Relaxed point defects in Al9O14 (C2/m)

Each is one defect in a periodic cell, named by the atoms that it adds and removes. Nearby atoms may have rearranged, and its site needn't be the most stable one. Unless it was free, the lattice is the bulk crystal's, which may come from another functional.

One interstitial He atom (Al27HeO42, net moment 3 μB), relaxed in r2SCAN with the lattice free:
70
Lattice="-11.8141 0 -0.0304 -17.7211 -4.3468 -0.0456 -3.8396 0 13.0412" pbc="T T T"
O -19.469 -2.899 0.534
O -13.562 -1.447 0.549
O -7.66 0 0.558
Al -16.368 -2.897 1.078
Al -10.461 -1.45 1.093
Al -4.548 0 1.107
O -23.213 -2.901 1.361
O -17.306 -1.446 1.376
O -11.398 0 1.391
Al -13.25 -2.898 1.689
Al -7.342 -1.448 1.704
Al -1.428 0 1.728
O -15.09 -2.895 2.334
O -9.183 -1.452 2.349
O -3.271 0 2.367
O -18.974 -2.894 3.016
O -13.067 -1.453 3.031
O -7.174 0 3.028
Al -20.815 -2.896 3.691
Al -14.908 -1.451 3.706
Al -9.017 0 3.726
O -22.655 -2.903 4.098
O -16.748 -1.443 4.113
O -10.848 0 4.124
Al -17.716 -2.896 4.321
Al -11.809 -1.451 4.336
Al -5.914 0 4.306
O -14.6 -2.899 4.811
O -8.693 -1.447 4.827
O -2.752 0 4.841
O -18.57 -2.892 5.832
O -12.663 -1.455 5.848
O -6.832 0 5.799
He -4.691 0 6.403
Al -13.755 -2.886 6.492
Al -19.662 -1.461 6.477
Al -13.706 0 6.497
O -20.689 -2.9 7.136
O -14.782 -1.447 7.151
O -8.895 0 7.153
O -24.682 -2.906 8.127
O -18.775 -1.441 8.142
O -12.866 0 8.171
Al -21.554 -2.897 8.645
Al -15.647 -1.449 8.66
Al -9.749 0 8.665
O -16.62 -2.895 8.853
O -10.713 -1.452 8.869
O -4.8 0 8.901
Al -18.454 -2.894 9.25
Al -12.547 -1.453 9.265
Al -6.64 0 9.283
O -20.293 -2.896 9.937
O -14.386 -1.451 9.952
O -8.485 0 9.962
O -24.187 -2.899 10.611
O -18.28 -1.448 10.626
O -12.373 0 10.643
Al -26.028 -2.898 11.251
Al -20.121 -1.449 11.266
Al -14.21 0 11.285
O -16.062 -2.897 11.586
O -10.155 -1.45 11.601
O -4.246 0 11.62
Al -22.909 -2.899 11.868
Al -17.002 -1.448 11.883
Al -11.095 0 11.895
O -19.804 -2.896 12.415
O -13.897 -1.451 12.43
O -7.989 0 12.442
